Relaxed structures: amorphous C48Si24H17N11 at 2.018 g/cm³

A learned potential made each cell by melting and quenching, and DFT then relaxed it at 0 K.

A cell of the glass, at a fixed density (C54H19N13Si27), relaxed in r2SCAN+rVV10:
113
Lattice="10.9787 0 0 0 10.9787 0 0 0 10.9787" pbc="T T T"
Si 7.625 6.677 0.047
C 6.732 2.53 0.054
C 5.542 3.483 0.104
C 5.252 4.886 0.125
C 5.824 6.178 0.239
C 4.269 2.708 0.346
H 4.183 4.992 0.306
Si 9.484 5.475 0.437
Si 8.902 9.317 0.648
N 5.037 7.281 0.667
Si 1.056 9.455 0.832
N 7.62 8.168 1.035
Si 3.214 7.315 1.059
N 8.75 0.297 1.198
C 10.546 8.401 1.251
Si 7.209 1.23 1.436
N 10.445 2.684 1.407
N 2.617 8.926 1.551
C 5.701 0.245 1.707
C 0.637 0.102 1.751
Si 6.065 8.291 1.762
Si 4.431 1.656 1.892
H 1.915 3.926 1.923
C 5.289 9.957 1.968
Si 10.125 1.102 2.086
C 1.782 0.574 2.16
H 8.093 3.133 2.428
N 1.266 4.524 2.429
C 9.576 5.497 2.363
C 3.022 0.701 2.508
N 3.401 6.415 2.539
Si 10.636 3.937 2.617
Si 10.32 7.281 2.733
Si 3.544 9.883 2.682
C 7.532 2.317 2.909
C 7.085 4.978 3.062
C 8.271 5.531 3.109
C 5.827 4.682 3.336
Si 1.972 5.828 3.279
N 6.007 7.477 3.341
Si 5.75 2.828 3.513
Si 4.782 6.198 3.588
C 9.025 8.215 3.723
N 0.686 6.922 3.761
C 9.686 1.597 4.017
Si 7.598 7.087 3.988
C 8.183 1.685 4.059
N 10.27 3.073 4.098
C 9.548 9.321 4.163
C 3.601 9.564 4.555
H 4.491 0.575 4.689
H 3.818 8.542 4.872
H 2.578 9.796 4.899
C 10.235 10.201 4.878
C 10.283 0.636 5.029
C 2.506 5.729 5.021
C 4.565 10.556 5.125
C 3.827 6.041 5.279
Si 6.837 1.868 5.405
Si 0.92 6.568 5.47
Si 10.41 3.611 5.72
C 7.558 6.629 5.799
H 7.411 4.269 6.065
C 5.455 10.428 6.14
C 10.614 5.396 6.297
C 10.752 1.064 6.386
C 6.473 6.791 6.45
C 7.24 3.283 6.49
H 8.363 8.982 6.543
Si 10.808 9.331 6.514
C 6.285 0.557 6.582
C 4.124 6.443 6.6
N 0.957 7.906 6.6
H 5.487 9.498 6.714
N 10.727 2.375 6.759
Si 9.158 6.611 6.761
C 9.232 8.499 6.999
C 5.31 6.959 7.096
C 0.145 0.016 7.285
H 3.274 6.459 7.265
C 0.184 5.271 7.799
C 6.628 0.722 7.92
C 7.287 3.142 7.856
H 0.991 4.531 7.874
H 5.305 7.564 8.002
Si 0.96 7.12 8.22
C 7.091 1.919 8.544
H 7.531 4.003 8.478
C 9.045 6.027 8.531
H 6.408 10.874 8.6
C 10.047 5.013 8.827
Si 9.18 8.562 8.862
Si 0.486 0.27 9.098
H 2.974 5.848 9.084
H 3.219 7.584 9.142
H 3.008 0.935 9.282
C 2.473 6.794 9.344
C 8.329 6.916 9.321
C 0.004 8.236 9.364
H 1.902 9.399 9.481
C 2.002 1.232 9.594
N 10.311 1.343 9.927
C 0.866 9.515 9.853
C 8.673 9.879 9.932
C 7.355 1.857 9.992
H 3.228 3.938 9.987
C 10.169 4.364 10.062
Si 8.81 0.61 10.274
C 1.881 2.329 10.386
C 3.141 3.059 10.635
Si 0.009 2.771 10.67
C 1.989 6.837 10.807
Si 0.172 7.162 10.906

A cell of the glass, at a fixed density (C56H20N12Si28), relaxed in r2SCAN+rVV10:
116
Lattice="11.067 0 0 0 11.067 0 0 0 11.067" pbc="T T T"
N 3.493 1.66 0.13
Si 6.964 6.178 0.376
C 4.772 8.153 0.363
N 8.709 6.233 0.513
C 3.908 6.92 0.622
C 7.526 9.035 0.571
C 6.372 7.992 0.652
C 9.937 9.411 0.896
C 4.065 1.102 0.979
Si 7.066 3.261 1.01
C 8.756 8.751 1.229
H 9.481 2.215 1.396
H 10.846 9.107 1.411
H 2.823 5.386 1.498
Si 5.763 0.505 1.555
C 8.875 3.101 1.618
N 6.687 4.852 1.554
C 3.643 6.083 1.678
H 0.951 4.136 1.959
Si 9.046 7.117 1.988
N 6.301 2.059 2.085
Si 5.283 8.551 2.096
H 10.449 6.934 2.422
C 9.231 3.943 2.63
N 5.586 10.195 2.597
H 1.376 1.785 2.941
C 0.742 4.213 3.024
Si 7.682 4.938 3.017
C 4.269 6.076 2.971
H 9.901 1.622 3.286
N 7.93 6.653 3.273
C 5.105 7.14 3.337
C 10.445 3.751 3.575
Si 6.054 2.544 3.808
C 0.891 1.644 3.912
C 10.533 2.184 3.98
C 1.636 4.514 3.998
Si 3.557 4.587 4.07
C 4.31 2.794 4.32
N 7.005 3.948 4.315
Si 5.715 10.365 4.332
Si 6.672 7.295 4.374
C 6.604 0.905 4.523
H 10.257 5.63 4.759
C 1.613 1.168 4.958
C 10.448 4.569 4.971
N 6.488 8.965 4.996
Si 3.481 1.256 5.07
N 4.215 10.658 5.1
C 0.913 4.362 5.33
C 7.587 0.965 5.352
H 0.948 3.264 5.462
C 4.24 3.833 5.526
Si 9.882 2.146 5.787
C 6.999 6.312 5.924
C 9.43 3.994 6.034
Si 7.542 4.493 5.969
C 8.484 1.079 6.282
Si 0.702 1.156 6.631
Si 6.319 8.789 6.744
H 9.45 8.815 6.786
H 2.324 9.91 6.809
Si 3.713 10.423 6.807
H 10.983 6.888 6.949
C 3.769 1.255 6.991
Si 1.823 4.568 6.999
C 6.544 6.987 7.018
Si 4.998 3.797 7.168
H 0.333 10.885 7.172
C 3.128 5.816 7.403
C 4.971 1.872 7.547
N 6.739 4.03 7.485
H 2.839 6.873 7.456
Si 2.391 2.327 7.726
C 8.859 8.834 7.701
C 4.73 9.153 7.725
Si 7.701 0.416 7.813
Si 9.998 4.021 7.828
C 7.629 9.648 7.758
C 4.319 5.413 7.881
C 10.817 6.384 7.907
C 6.067 1.24 8.116
C 0.435 5.071 8.168
Si 5.585 6.603 8.574
C 9.095 8.008 8.737
H 7.174 9.454 8.746
C 9.955 6.877 8.847
C 4.628 8.315 8.821
Si 7.147 4.271 9.181
H 1.558 7.115 9.211
Si 9.612 2.425 9.408
C 8.943 4.22 9.352
C 8.516 0.924 9.495
H 8.436 8.143 9.594
H 3.188 10.572 9.709
Si 6.729 1.507 9.769
N 6.47 5.763 9.831
Si 2.233 2.034 10.024
C 1.982 6.532 10.034
Si 0.823 5.066 10.062
C 3.737 8.46 10.088
C 2.756 9.652 10.113
Si 9.687 5.681 10.281
C 0.786 0.974 10.389
C 0.099 2.281 10.376
N 6.581 3.079 10.42
H 5.461 10.559 10.444
C 1.067 3.309 10.548
C 3.065 7.135 10.548
C 1.439 9.647 10.5
C 0.402 10.743 10.543
C 8.787 10.894 10.509
H 1.047 8.684 10.821
C 6.297 0.048 10.891
C 10.049 10.374 10.946
C 7.561 10.297 10.996

A cell of the glass, at a fixed density (C54H19N13Si27), relaxed in r2SCAN+rVV10:
113
Lattice="10.9787 0 0 0 10.9787 0 0 0 10.9787" pbc="T T T"
C 4.149 6.014 0.029
C 8.547 2.357 0.106
C 0.554 2.539 0.1
Si 9.579 10.472 0.069
N 5.663 1.244 0.157
Si 6.698 2.77 0.384
C 3.569 8.233 0.425
Si 7.667 8.95 0.437
C 1.376 9.705 0.356
Si 3.938 1.454 0.477
C 5.334 6.687 0.581
C 2.634 9.284 0.647
C 4.97 8.134 0.717
Si 10.021 1.62 1.096
C 3.676 3.249 1.063
C 10.919 6.708 1.094
C 2.203 10.566 1.131
H 0.76 7.365 1.384
Si 1.828 2.527 1.541
C 10.067 4.413 1.53
C 2.641 0.796 1.622
C 6.004 8.801 1.579
C 10.761 5.543 1.916
C 6.095 3.632 2.044
H 5.734 9.746 2.054
C 4.59 3.851 2.174
C 10.185 3.096 2.427
Si 6.171 7.138 2.435
H 7.895 9.794 2.56
C 7.078 4.107 2.914
H 9.549 9.358 2.937
C 0.667 3.162 2.958
H 7.322 0.817 3.118
C 4.09 4.683 3.165
Si 0.922 4.971 3.307
C 7.705 7.054 3.44
C 8.553 9.504 3.375
Si 8.685 3.355 3.604
C 2.768 5.221 3.574
H 2.015 7.907 3.604
H 0.824 2.551 3.835
C 8.149 8.206 4.042
H 1.366 10.095 4.08
C 7.472 0.722 4.205
Si 4.945 5.97 4.252
Si 7.428 5.456 4.355
C 8.56 10.604 4.447
H 9.529 0.146 4.459
C 2.566 7.73 4.534
H 6.514 0.396 4.627
C 3.181 6.437 4.639
N 8.936 4.694 4.7
H 2.299 1.74 4.757
C 7.907 2.063 4.754
H 0.661 1.148 4.943
N 0.593 5.305 5.042
C 1.892 9.971 5.022
Si 2.248 5.088 5.437
C 2.533 8.802 5.412
C 1.581 1.364 5.5
C 8.214 8.488 5.471
C 6.118 5.755 5.597
C 8.372 9.81 5.708
C 2.104 0.041 5.941
C 7.402 2.598 5.856
Si 10.135 4.843 5.885
H 7.995 7.744 6.224
N 10.522 3.316 6.591
N 2.519 3.862 6.568
Si 1.186 2.724 6.678
H 4.249 8.916 6.735
H 8.308 10.277 6.688
C 3.166 9.105 6.764
C 6.958 3.205 6.922
C 2.854 10.596 7.029
Si 5.909 4.805 7.103
H 10.862 9.697 7.055
C 9.584 6.008 7.31
H 2.76 8.452 7.553
N 4.551 1.985 7.819
Si 3.807 3.634 7.76
C 10.161 7.05 7.828
C 10.891 9.423 8.102
Si 10.209 2.726 8.213
N 0.91 2.191 8.278
Si 3.694 0.559 8.431
Si 6.177 2.42 8.356
C 10.539 8.111 8.602
N 7.139 1.066 8.836
Si 8.667 5.327 8.886
H 0.77 0.205 9.014
C 6.688 5.069 8.981
C 0.38 10.188 9.11
N 4.802 10.374 9.054
N 9.836 4.098 9.216
N 2.93 3.832 9.29
Si 8.74 1.271 9.523
Si 5.444 8.83 9.484
Si 1.818 2.454 9.687
C 6.019 3.784 9.772
Si 6.148 0.162 9.876
N 3.002 1.192 9.914
Si 6.334 6.616 9.957
C 10.772 8.097 10.025
N 6.865 9.62 10.07
C 9.01 6.526 10.31
C 0.231 9.483 10.434
Si 4.122 4.217 10.489
H 2.163 6.783 10.452
C 7.934 7.277 10.628
Si 9.94 3.651 10.866
C 3.143 6.956 10.887
C 10.323 7.033 10.858

A cell of the glass, at a fixed density (C54H19N13Si27), relaxed in r2SCAN+rVV10:
113
Lattice="10.9787 0 0 0 10.9787 0 0 0 10.9787" pbc="T T T"
N 10.61 1.797 0.082
N 7.656 2.466 0.343
H 7.547 7.92 0.345
N 8.475 8.31 0.469
H 1.663 8.503 0.535
H 5.797 0.77 0.551
Si 0.792 2.988 0.702
Si 9.698 7.124 0.751
Si 8.672 9.981 0.774
Si 9.252 2.366 0.925
C 4.629 8.82 0.885
N 10.054 4.044 0.981
C 6.305 4.788 1.239
H 3.88 8.119 1.259
N 10.316 10.185 1.352
C 5.488 0.656 1.597
Si 6.804 3.069 1.782
C 6.639 5.867 1.996
Si 5.307 9.861 2.231
C 5.611 1.718 2.441
C 9.869 6.685 2.503
Si 10.049 4.914 2.558
C 9.059 1.852 2.673
C 7.032 6.847 2.69
C 8.304 2.987 2.992
H 1.975 6.379 3.021
Si 10.477 10.31 3.045
Si 0.642 2.268 3.064
Si 7.581 10.367 3.093
N 1.168 9.876 3.427
C 10.134 1.235 3.517
C 0.441 4.108 3.517
C 2.527 5.574 3.501
Si 8.575 7.457 3.491
H 2.762 1.298 3.75
H 4.346 6.693 3.706
C 1.877 4.372 3.787
C 8.695 4.1 3.886
C 3.848 5.742 3.871
C 9.013 9.294 3.865
Si 4.012 10.049 4.128
Si 5.305 1.115 4.228
C 2.006 1.895 4.281
C 2.053 10.19 4.293
C 2.613 3.292 4.359
C 7.116 0.696 4.534
C 4.562 4.734 4.545
C 3.938 3.494 4.77
Si 10.303 4.242 4.969
Si 7.579 4.943 5.107
N 8.363 6.621 5.099
C 5.733 5.196 5.322
H 4.476 9.228 5.281
Si 9.774 1.426 5.4
C 7.901 1.306 5.478
C 4.636 2.37 5.452
Si 1.475 0.466 5.619
Si 9.61 9.387 5.689
Si 10.136 6.551 5.901
H 0.754 2.76 6.017
C 10.683 2.98 6.248
C 10.604 10.935 6.164
C 5.314 5.992 6.413
H 3.384 5.012 6.485
N 7.944 4.042 6.631
C 5.527 2.491 6.663
Si 7.899 7.257 6.715
C 4.34 1.845 6.829
Si 7.303 2.406 6.88
H 1.581 4.651 6.937
C 3.965 5.822 6.898
C 8.237 9.027 6.894
C 6.167 6.959 7.065
C 2.13 0.785 7.342
N 9.201 6.346 7.448
H 1.561 1.748 7.47
C 10.695 3.725 7.636
C 10.309 0.107 7.676
C 3.529 1.135 7.657
C 0.874 4.674 7.765
Si 9.027 4.681 7.824
C 3.502 6.551 7.953
C 5.671 7.85 8.008
C 7.608 9.648 7.957
Si 0.894 0.019 8.519
N 7.782 1.801 8.462
H 10.665 3.013 8.482
C 4.36 7.583 8.491
Si 8.653 0.179 8.609
C 6.399 9.008 8.597
H 3.891 0.941 8.667
C 1.143 5.617 8.792
C 2.329 6.454 8.819
H 5.287 4.102 8.891
N 8.535 4.343 9.444
Si 7.413 3.014 9.715
C 3.847 8.061 9.671
C 5.694 3.759 9.849
C 0.185 5.877 9.846
C 5.871 9.46 9.788
C 2.541 7.412 9.871
N 1.156 10.693 10.093
H 4.998 2.984 10.206
H 6.177 5.823 10.338
H 6.385 10.27 10.302
N 9.061 10.806 10.259
C 4.735 8.847 10.489
Si 9.59 5.127 10.564
C 0.332 6.977 10.728
C 5.68 4.973 10.827
C 1.54 7.7 10.794
Si 10.724 0.097 10.883
H 4.632 5.284 10.965

A cell of the glass, at a fixed density (C56H20N12Si28), relaxed in r2SCAN+rVV10:
116
Lattice="11.067 0 0 0 11.067 0 0 0 11.067" pbc="T T T"
C 0.228 10.811 0.044
C 8.992 7.96 0.187
H 3.014 2.206 0.335
N 1.382 4.834 0.339
C 7.988 2.534 0.409
Si 3.103 10.333 0.494
C 8.982 1.49 0.565
Si 1.626 8.209 0.619
C 6.498 2.545 0.768
C 3.516 8.412 0.846
H 6.692 4.673 0.872
C 10.196 10.438 0.862
C 5.871 3.97 1.081
C 9.103 0.222 1.222
C 2.909 1.917 1.373
Si 4.209 6.766 1.398
C 1.068 4.466 1.491
Si 10.039 8.705 1.47
H 6.289 1.81 1.562
H 0.256 3.71 1.604
C 2.953 0.646 1.765
H 7.053 8.306 1.82
N 0.463 7.891 1.875
H 2.752 2.73 2.077
C 5.899 6.578 2.115
C 6.98 7.324 2.263
H 6.738 10.187 2.31
Si 5.418 4.934 2.745
Si 8.143 10.545 2.679
H 7.848 7.009 2.846
H 0.854 10.456 2.771
C 3.631 5.726 3.04
C 2.834 0.046 3.093
Si 1.893 5.041 3.113
C 9.289 9.114 3.111
H 4.538 1.867 3.283
C 1.769 10.288 3.337
Si 0.539 7.912 3.64
H 7.471 4.598 3.747
C 4.797 1.101 4.016
C 1.574 3.385 4.045
H 9.265 3.421 3.982
C 1.981 9.022 3.977
C 3.972 11.051 3.98
H 10.789 5.685 4.062
N 6.551 4.542 4.203
C 0.732 6.112 4.173
C 10.026 8.844 4.253
C 3.216 8.682 4.475
N 1.058 2.494 4.6
Si 3.681 6.858 4.621
Si 7.751 0.693 4.657
C 4.093 9.825 4.805
C 5.911 1.377 4.911
H 7.594 9.11 5.037
Si 8.933 2.565 5.175
N 5.26 6.966 5.291
Si 6.56 3.066 5.431
C 1.238 5.927 5.57
C 9.638 9.479 5.555
Si 6.29 5.728 5.748
C 8.267 9.717 5.659
C 2.553 6.042 5.863
C 4.919 9.79 5.914
Si 11.019 2.191 6.206
H 0.511 5.588 6.3
Si 5.822 0.234 6.438
C 7.667 10.873 6.392
C 5.564 4.204 6.509
Si 5.188 8.108 6.625
N 0.391 0.638 6.939
N 0.443 3.525 6.948
H 8.749 5.066 6.871
C 7.312 6.532 7.144
Si 10.535 10.094 7.189
C 4.494 4.172 7.336
Si 3.297 5.701 7.525
C 8.283 5.698 7.638
C 3.827 7.527 7.744
C 6.637 7.695 7.672
Si 1.792 0.735 7.931
C 4.976 0.944 7.956
N 0.532 9.107 7.982
Si 8.438 11.011 8.115
H 10.771 5.734 8.291
N 2.353 2.278 8.432
Si 4.108 2.629 8.405
Si 1.187 3.664 8.417
H 8.56 1.373 8.534
Si 3.709 10.548 8.451
C 3.422 8.613 8.609
N 2.203 5.046 8.694
C 8.805 5.281 8.939
C 10.196 5.096 8.955
Si 1.523 8.702 9.224
N 7.096 10.378 9.175
Si 6.809 8.603 9.294
C 10.77 3.957 9.522
Si 5.806 0.484 9.608
C 7.989 4.563 9.825
H 6.914 4.692 9.75
C 4.868 3.095 10.107
H 1.098 1.512 10.234
N 1.512 7.243 10.247
Si 4.509 8.712 10.226
C 4.34 10.594 10.236
C 9.937 3.174 10.323
Si 2.306 5.703 10.27
C 8.13 8.006 10.384
C 5.773 2.146 10.556
C 8.569 3.53 10.598
C 0.214 1.075 10.689
C 10.164 1.888 10.879
C 1.394 9.875 10.866
C 4.792 4.28 11.051
C 4.027 5.457 11.055
